Relaxed structures from a DFT study of TiBr adsorbed on N/Ti-terminated TiN(100)

They can include metastable forms and reference structures, such as a clean host or a free molecule. Learned potentials proposed many of the starting structures, and made any amorphous part.

A slab (BrN48Ti49, net moment 1.3 μB), relaxed in rev-vdW-DF2 with the first 48 atoms held:
98
Lattice="10.7848 0 0 -4.148 9.9552 0 0 0 25" pbc="T T F"
N 0.01 0 6
Ti 2.084 0.415 6
N 4.158 0.83 6
Ti 6.232 1.244 6
N 8.306 1.659 6
Ti -0.405 2.074 6
N 1.669 2.489 6
Ti 3.743 2.904 6
N 5.817 3.318 6
Ti 7.891 3.733 6
N -0.82 4.148 6
Ti 1.254 4.563 6
N 3.328 4.978 6
Ti 5.402 5.392 6
N 7.476 5.807 6
Ti -1.234 6.222 6
N 0.84 6.637 6
Ti 2.914 7.052 6
N 4.988 7.466 6
Ti 7.062 7.881 6
N -1.649 8.296 6
Ti 0.425 8.711 6
N 2.499 9.126 6
Ti 4.573 9.54 6
Ti 0.01 0 8.115
N 2.084 0.415 8.115
Ti 4.158 0.83 8.115
N 6.232 1.244 8.115
Ti 8.306 1.659 8.115
N -0.405 2.074 8.115
Ti 1.669 2.489 8.115
N 3.743 2.904 8.115
Ti 5.817 3.318 8.115
N 7.891 3.733 8.115
Ti -0.82 4.148 8.115
N 1.254 4.563 8.115
Ti 3.328 4.978 8.115
N 5.402 5.392 8.115
Ti 7.476 5.807 8.115
N -1.234 6.222 8.115
Ti 0.84 6.637 8.115
N 2.914 7.052 8.115
Ti 4.988 7.466 8.115
N 7.062 7.881 8.115
Ti -1.649 8.296 8.115
N 0.425 8.711 8.115
Ti 2.499 9.126 8.115
N 4.573 9.54 8.115
Ti 2.066 0.431 10.233
N 4.156 0.828 10.242
Ti 6.239 1.246 10.215
Ti 3.723 2.897 10.227
N 5.815 3.319 10.239
Ti 7.912 3.723 10.227
Ti 1.244 4.543 10.229
N 3.328 4.978 10.24
Ti 5.406 5.392 10.21
N 7.475 5.806 10.24
Ti -1.235 6.212 10.22
N 0.84 6.636 10.24
Ti 2.913 7.052 10.211
N 4.986 7.466 10.239
Ti 7.061 7.89 10.219
N -1.649 8.298 10.243
Ti 0.422 8.713 10.213
N 2.497 9.124 10.238
Ti 4.58 9.553 10.226
N 0.01 0.002 10.252
N 8.309 1.661 10.25
Ti -0.397 2.076 10.319
N 1.667 2.487 10.253
N -0.82 4.146 10.251
Ti 4.168 0.815 12.234
Ti 5.805 3.333 12.229
Ti 3.331 4.994 12.232
Ti 7.46 5.808 12.233
Ti 0.853 6.646 12.232
Ti 4.972 7.458 12.231
Ti -1.634 8.292 12.234
Ti 2.495 9.107 12.231
Ti 8.213 1.64 12.291
Ti 1.758 2.507 12.333
Ti -0.836 4.229 12.299
Ti 6.659 9.873 12.299
N 2.102 0.398 12.36
N 6.221 1.24 12.39
N -0.412 2.072 12.373
N 3.773 2.912 12.36
N 7.869 3.747 12.37
N 1.268 4.587 12.359
N 5.401 5.394 12.378
N -1.236 6.231 12.393
N 2.912 7.052 12.382
N 7.06 7.871 12.392
N 0.424 8.708 12.379
N 4.555 9.516 12.37
Ti -0.37 2.085 14.237
Br 1.858 2.521 15.223

A slab (BrN48Ti49), relaxed in rev-vdW-DF2 with the first 48 atoms held:
98
Lattice="10.7848 0 0 -4.148 9.9552 0 0 0 25" pbc="T T F"
N 0.01 0 6
Ti 2.084 0.415 6
N 4.158 0.83 6
Ti 6.232 1.244 6
N 8.306 1.659 6
Ti -0.405 2.074 6
N 1.669 2.489 6
Ti 3.743 2.904 6
N 5.817 3.318 6
Ti 7.891 3.733 6
N -0.82 4.148 6
Ti 1.254 4.563 6
N 3.328 4.978 6
Ti 5.402 5.392 6
N 7.476 5.807 6
Ti -1.234 6.222 6
N 0.84 6.637 6
Ti 2.914 7.052 6
N 4.988 7.466 6
Ti 7.062 7.881 6
N -1.649 8.296 6
Ti 0.425 8.711 6
N 2.499 9.126 6
Ti 4.573 9.54 6
Ti 0.01 0 8.115
N 2.084 0.415 8.115
Ti 4.158 0.83 8.115
N 6.232 1.244 8.115
Ti 8.306 1.659 8.115
N -0.405 2.074 8.115
Ti 1.669 2.489 8.115
N 3.743 2.904 8.115
Ti 5.817 3.318 8.115
N 7.891 3.733 8.115
Ti -0.82 4.148 8.115
N 1.254 4.563 8.115
Ti 3.328 4.978 8.115
N 5.402 5.392 8.115
Ti 7.476 5.807 8.115
N -1.234 6.222 8.115
Ti 0.84 6.637 8.115
N 2.914 7.052 8.115
Ti 4.988 7.466 8.115
N 7.062 7.881 8.115
Ti -1.649 8.296 8.115
N 0.425 8.711 8.115
Ti 2.499 9.126 8.115
N 4.573 9.54 8.115
N 0.009 0.001 10.239
Ti 2.078 0.411 10.207
N 4.148 0.835 10.223
Ti -0.436 2.068 10.227
N 1.653 2.495 10.236
Ti 3.748 2.905 10.204
Ti 7.883 3.708 10.231
N -0.826 4.151 10.245
Ti 1.247 4.577 10.215
N 3.328 4.974 10.233
Ti 5.409 5.37 10.215
N 7.483 5.803 10.242
Ti -1.224 6.237 10.223
Ti 2.912 7.041 10.201
N 5.002 7.458 10.233
Ti 7.081 7.886 10.215
N 2.508 9.118 10.202
Ti 4.575 9.557 10.206
Ti 6.226 1.23 10.291
N 8.296 1.651 10.27
N 5.814 3.307 10.255
N 0.843 6.648 10.262
N -1.638 8.305 10.264
Ti 0.441 8.735 10.306
Ti 1.611 2.521 12.226
Ti -0.838 4.157 12.239
Ti 3.323 4.973 12.225
Ti 7.496 5.799 12.234
Ti 5.045 7.424 12.221
Ti 2.65 8.98 12.218
Ti -4.143 9.953 12.233
Ti 3.992 0.921 12.251
Ti 8.33 1.663 12.328
Ti 5.809 3.367 12.26
Ti 0.84 6.615 12.265
Ti -1.669 8.293 12.27
N 4.611 9.506 12.35
N 2.038 0.432 12.384
N 6.182 1.185 12.399
N -0.422 2.077 12.39
N 3.704 2.932 12.36
N 7.878 3.726 12.388
N 1.242 4.575 12.382
N 5.412 5.38 12.383
N -1.225 6.236 12.4
N 2.95 7.002 12.378
N 7.081 7.877 12.382
N 0.49 8.796 12.551
Ti 5.665 0.22 14.026
Br 7.464 1.471 15.287

A slab (BrN48Ti49, net moment 1.5 μB), relaxed in rev-vdW-DF2 with the first 48 atoms held:
98
Lattice="10.7848 0 0 -4.148 9.9552 0 0 0 25" pbc="T T F"
N 0.01 0 6
Ti 2.084 0.415 6
N 4.158 0.83 6
Ti 6.232 1.244 6
N 8.306 1.659 6
Ti -0.405 2.074 6
N 1.669 2.489 6
Ti 3.743 2.904 6
N 5.817 3.318 6
Ti 7.891 3.733 6
N -0.82 4.148 6
Ti 1.254 4.563 6
N 3.328 4.978 6
Ti 5.402 5.392 6
N 7.476 5.807 6
Ti -1.234 6.222 6
N 0.84 6.637 6
Ti 2.914 7.052 6
N 4.988 7.466 6
Ti 7.062 7.881 6
N -1.649 8.296 6
Ti 0.425 8.711 6
N 2.499 9.126 6
Ti 4.573 9.54 6
Ti 0.01 0 8.115
N 2.084 0.415 8.115
Ti 4.158 0.83 8.115
N 6.232 1.244 8.115
Ti 8.306 1.659 8.115
N -0.405 2.074 8.115
Ti 1.669 2.489 8.115
N 3.743 2.904 8.115
Ti 5.817 3.318 8.115
N 7.891 3.733 8.115
Ti -0.82 4.148 8.115
N 1.254 4.563 8.115
Ti 3.328 4.978 8.115
N 5.402 5.392 8.115
Ti 7.476 5.807 8.115
N -1.234 6.222 8.115
Ti 0.84 6.637 8.115
N 2.914 7.052 8.115
Ti 4.988 7.466 8.115
N 7.062 7.881 8.115
Ti -1.649 8.296 8.115
N 0.425 8.711 8.115
Ti 2.499 9.126 8.115
N 4.573 9.54 8.115
Ti 2.071 0.424 10.23
N 4.157 0.828 10.243
Ti 6.237 1.246 10.218
Ti 3.738 2.901 10.218
N 5.818 3.32 10.243
Ti 7.905 3.724 10.23
Ti 1.247 4.551 10.226
N 3.328 4.979 10.24
Ti 5.404 5.392 10.214
N 7.475 5.806 10.243
Ti -1.234 6.216 10.218
N 0.841 6.637 10.24
Ti 2.914 7.052 10.212
N 4.987 7.466 10.24
Ti 7.061 7.887 10.218
N -1.648 8.297 10.243
Ti 0.424 8.712 10.214
N 2.499 9.125 10.24
Ti 4.58 9.552 10.226
N 0.011 0.001 10.251
N 8.306 1.661 10.251
Ti -0.405 2.074 10.311
N 1.669 2.487 10.251
N -0.821 4.147 10.251
Ti 4.164 0.817 12.236
Ti 5.811 3.331 12.236
Ti 3.329 4.991 12.234
Ti 7.463 5.808 12.236
Ti 0.852 6.643 12.234
Ti 4.975 7.46 12.234
Ti -1.635 8.295 12.236
Ti 2.498 9.112 12.234
Ti 8.237 1.645 12.288
Ti 1.738 2.503 12.289
Ti -0.833 4.217 12.288
Ti 6.66 9.886 12.289
N 2.105 0.401 12.372
N 6.226 1.242 12.387
N -0.406 2.074 12.365
N 3.75 2.906 12.387
N 7.87 3.747 12.372
N 1.269 4.585 12.37
N 5.402 5.393 12.378
N -1.234 6.229 12.387
N 2.914 7.052 12.381
N 7.062 7.874 12.387
N 0.426 8.71 12.378
N 4.558 9.518 12.37
Ti -0.392 2.073 14.295
Br -0.326 2.076 16.701

A slab (BrN48Ti49), relaxed in rev-vdW-DF2 with the first 48 atoms held:
98
Lattice="10.7848 0 0 -4.148 9.9552 0 0 0 25" pbc="T T F"
N 0.01 0 6
Ti 2.084 0.415 6
N 4.158 0.83 6
Ti 6.232 1.244 6
N 8.306 1.659 6
Ti -0.405 2.074 6
N 1.669 2.489 6
Ti 3.743 2.904 6
N 5.817 3.318 6
Ti 7.891 3.733 6
N -0.82 4.148 6
Ti 1.254 4.563 6
N 3.328 4.978 6
Ti 5.402 5.392 6
N 7.476 5.807 6
Ti -1.234 6.222 6
N 0.84 6.637 6
Ti 2.914 7.052 6
N 4.988 7.466 6
Ti 7.062 7.881 6
N -1.649 8.296 6
Ti 0.425 8.711 6
N 2.499 9.126 6
Ti 4.573 9.54 6
Ti 0.01 0 8.115
N 2.084 0.415 8.115
Ti 4.158 0.83 8.115
N 6.232 1.244 8.115
Ti 8.306 1.659 8.115
N -0.405 2.074 8.115
Ti 1.669 2.489 8.115
N 3.743 2.904 8.115
Ti 5.817 3.318 8.115
N 7.891 3.733 8.115
Ti -0.82 4.148 8.115
N 1.254 4.563 8.115
Ti 3.328 4.978 8.115
N 5.402 5.392 8.115
Ti 7.476 5.807 8.115
N -1.234 6.222 8.115
Ti 0.84 6.637 8.115
N 2.914 7.052 8.115
Ti 4.988 7.466 8.115
N 7.062 7.881 8.115
Ti -1.649 8.296 8.115
N 0.425 8.711 8.115
Ti 2.499 9.126 8.115
N 4.573 9.54 8.115
Ti 2.076 0.41 10.201
N 4.147 0.835 10.203
Ti -0.428 2.072 10.216
N 1.656 2.498 10.233
Ti 3.757 2.912 10.206
Ti 7.871 3.716 10.231
N -0.826 4.153 10.242
Ti 1.251 4.582 10.214
N 3.33 4.977 10.239
Ti 5.41 5.362 10.227
N 7.482 5.803 10.244
Ti -1.224 6.237 10.223
Ti 2.913 7.045 10.207
N 5 7.454 10.236
Ti 7.078 7.88 10.215
N 2.508 9.118 10.223
Ti 4.573 9.546 10.204
N -4.14 9.954 10.234
Ti 6.22 1.231 10.291
N 8.297 1.652 10.255
N 5.814 3.306 10.27
N 0.843 6.65 10.265
N -1.64 8.303 10.262
Ti 0.441 8.735 10.307
Ti 3.966 0.914 12.22
Ti 1.608 2.525 12.222
Ti -0.835 4.162 12.234
Ti 3.328 4.972 12.233
Ti 7.492 5.794 12.239
Ti 5.04 7.424 12.226
Ti -4.14 9.949 12.225
Ti 8.353 1.671 12.261
Ti 5.812 3.343 12.324
Ti 0.845 6.617 12.27
Ti -1.671 8.288 12.266
Ti 2.649 9.007 12.251
N 2.024 0.43 12.379
N 6.196 1.174 12.399
N -0.421 2.078 12.384
N 3.697 2.926 12.351
N 7.89 3.718 12.389
N 1.243 4.579 12.382
N 5.412 5.377 12.391
N -1.225 6.235 12.4
N 2.947 7.015 12.384
N 7.078 7.875 12.382
N 4.615 9.515 12.36
N 0.479 8.804 12.55
Ti 5.506 0.321 14.027
Br 5.997 2.441 15.303

A slab (BrN48Ti49), relaxed in rev-vdW-DF2 with the first 48 atoms held:
98
Lattice="10.7848 0 0 -4.148 9.9552 0 0 0 25" pbc="T T F"
N 0.01 0 6
Ti 2.084 0.415 6
N 4.158 0.83 6
Ti 6.232 1.244 6
N 8.306 1.659 6
Ti -0.405 2.074 6
N 1.669 2.489 6
Ti 3.743 2.904 6
N 5.817 3.318 6
Ti 7.891 3.733 6
N -0.82 4.148 6
Ti 1.254 4.563 6
N 3.328 4.978 6
Ti 5.402 5.392 6
N 7.476 5.807 6
Ti -1.234 6.222 6
N 0.84 6.637 6
Ti 2.914 7.052 6
N 4.988 7.466 6
Ti 7.062 7.881 6
N -1.649 8.296 6
Ti 0.425 8.711 6
N 2.499 9.126 6
Ti 4.573 9.54 6
Ti 0.01 0 8.115
N 2.084 0.415 8.115
Ti 4.158 0.83 8.115
N 6.232 1.244 8.115
Ti 8.306 1.659 8.115
N -0.405 2.074 8.115
Ti 1.669 2.489 8.115
N 3.743 2.904 8.115
Ti 5.817 3.318 8.115
N 7.891 3.733 8.115
Ti -0.82 4.148 8.115
N 1.254 4.563 8.115
Ti 3.328 4.978 8.115
N 5.402 5.392 8.115
Ti 7.476 5.807 8.115
N -1.234 6.222 8.115
Ti 0.84 6.637 8.115
N 2.914 7.052 8.115
Ti 4.988 7.466 8.115
N 7.062 7.881 8.115
Ti -1.649 8.296 8.115
N 0.425 8.711 8.115
Ti 2.499 9.126 8.115
N 4.573 9.54 8.115
Ti 2.074 0.4 10.223
N 4.152 0.834 10.24
Ti 6.225 1.265 10.214
N 8.306 1.659 10.235
Ti -0.398 2.054 10.214
N 1.675 2.485 10.24
Ti 3.753 2.919 10.223
Ti 7.889 3.728 10.201
N -0.804 4.138 10.233
Ti 1.276 4.564 10.214
N 7.484 5.802 10.216
Ti -1.23 6.226 10.201
N 0.84 6.637 10.235
Ti 2.909 7.048 10.201
N 4.98 7.472 10.216
Ti 0.403 8.71 10.214
N 2.484 9.136 10.233
Ti 4.575 9.546 10.201
N 5.822 3.331 10.26
N 3.339 4.986 10.26
Ti 5.416 5.412 10.308
Ti 7.048 7.861 10.308
N -1.659 8.287 10.26
N -4.142 9.942 10.26
Ti 4.139 0.842 12.234
Ti 8.306 1.659 12.226
Ti 1.688 2.476 12.234
Ti -0.754 4.104 12.224
Ti 7.669 5.679 12.234
Ti 0.84 6.637 12.226
Ti 4.795 7.595 12.234
Ti 2.433 9.169 12.224
Ti 0.009 0.036 12.264
Ti 5.819 3.282 12.264
Ti 3.294 4.965 12.264
Ti -1.615 8.309 12.264
N 2.075 0.401 12.398
N 6.22 1.261 12.382
N -0.393 2.058 12.382
N 3.752 2.917 12.399
N 7.932 3.696 12.37
N 1.274 4.558 12.382
N -1.184 6.199 12.371
N 2.864 7.075 12.37
N 0.405 8.716 12.382
N 4.532 9.578 12.371
N 5.448 5.46 12.539
N 7.016 7.813 12.54
Ti 6.231 6.635 14.02
Br 6.227 6.615 16.439
